Relaxed crystal structures

CsCeZnS3 (Cmcm), relaxed in r2SCAN:
{"group": "Cmcm", "cell": {"a": 4.162, "b": 15.422, "c": 11.031}, "sites": [["Cs", "4c", 0, 0.7399, 0.25], ["Ce", "4a", 0, 0, 0], ["Zn", "4c", 0, 0.4608, 0.25], ["S", "8f", 0, 0.3842, 0.0708], ["S", "4c", 0, 0.0498, 0.25]]}

K2Zn2ZrS5 (C2/m), relaxed in r2SCAN:
{"group": "C2/m", "cell": {"a": 14.397, "b": 3.835, "c": 9.59, "beta": 117.34}, "sites": [["K", "4i", 0.1813, 0, 0.7186], ["Zr", "2a", 0, 0, 0], ["Zn", "4i", 0.5539, 0, 0.3154], ["S", "4i", 0.5994, 0, 0.9414], ["S", "4i", 0.1396, 0, 0.2923], ["S", "2d", 0, 0.5, 0.5]]}

CsZnAmS3 (Cmcm), relaxed in r2SCAN:
{"group": "Cmcm", "cell": {"a": 4.106, "b": 15.326, "c": 10.903}, "sites": [["Cs", "4c", 0, 0.74, 0.25], ["Am", "4a", 0, 0, 0], ["Zn", "4c", 0, 0.4626, 0.25], ["S", "8f", 0, 0.3866, 0.0674], ["S", "4c", 0, 0.0502, 0.25]]}

K4ZnPdS4 (Pccm), relaxed in r2SCAN:
{"group": "Pccm", "cell": {"a": 7.182, "b": 10.421, "c": 6.877}, "sites": [["K", "4q", 0.6059, 0.187, 0], ["K", "4k", 0, 0.3365, 0.25], ["Zn", "2e", 0, 0, 0.25], ["Pd", "2h", 0.5, 0.5, 0.25], ["S", "4q", 0.182, 0.1053, 0], ["S", "4q", 0.2789, 0.5096, 0]]}

Rb2Zn2ThSeS4 (C2/c), relaxed in r2SCAN:
{"group": "I2/a", "cell": {"a": 19.959, "b": 4.101, "c": 15.202, "beta": 115.6}, "sites": [["Rb", "8f", 0.3571, 0.0567, 0.1914], ["Th", "4a", 0, 0, 0], ["Zn", "8f", 0.1561, 0.4687, 0.047], ["S", "8f", 0.9642, 0.5033, 0.0971], ["S", "8f", 0.1497, -0.0139, 0.1294], ["Se", "4e", 0.25, 0.6175, 0]]}

K2Zn2HfSeS4 (C2/c), relaxed in r2SCAN:
{"group": "I2/a", "cell": {"a": 19.487, "b": 3.822, "c": 14.574, "beta": 116.43}, "sites": [["K", "8f", 0.3685, 0.0606, 0.1905], ["Hf", "4a", 0, 0, 0], ["Zn", "8f", 0.157, 0.47, 0.0536], ["S", "8f", 0.9698, 0.5021, 0.0961], ["S", "8f", 0.1404, -0.0182, 0.1355], ["Se", "4e", 0.25, 0.6333, 0]]}

Cs2Zn2HfSeS4 (C2/c), relaxed in r2SCAN:
{"group": "I2/a", "cell": {"a": 19.554, "b": 3.868, "c": 16.08, "beta": 114.89}, "sites": [["Cs", "8f", 0.3637, 0.0649, 0.1971], ["Hf", "4a", 0, 0, 0], ["Zn", "8f", 0.1527, 0.4697, 0.0412], ["S", "8f", 0.9704, 0.5027, 0.0878], ["S", "8f", 0.1379, -0.0166, 0.1173], ["Se", "4e", 0.25, 0.6389, 0]]}

K2Zn2ZrS5 (Cmcm), relaxed in r2SCAN:
{"group": "Cmcm", "cell": {"a": 3.822, "b": 14.067, "c": 17.55}, "sites": [["K", "8f", 0, 0.7383, 0.1324], ["Zr", "4a", 0, 0, 0], ["Zn", "8f", 0, 0.46, 0.1581], ["S", "8f", 0, 0.381, 0.0319], ["S", "8f", 0, 0.0554, 0.1401], ["S", "4c", 0, 0.3483, 0.25]]}

K2Zn2ZrS5 (Cmc21), relaxed in r2SCAN:
{"group": "Cmc2_1", "cell": {"a": 3.797, "b": 14.082, "c": 17.922}, "sites": [["K", "4a", 0, 0.7324, 0.135], ["K", "4a", 0, 0.7457, 0.3835], ["Zr", "4a", 0, -0.0041, -0.0069], ["Zn", "4a", 0, 0.4564, 0.1496], ["Zn", "4a", 0, 0.9594, 0.2768], ["S", "4a", 0, 0.3757, 0.0377], ["S", "4a", 0, 0.3861, 0.4808], ["S", "4a", 0, 0.0514, 0.1546], ["S", "4a", 0, 0.0686, 0.3689], ["S", "4a", 0, 0.3616, 0.2578]]}
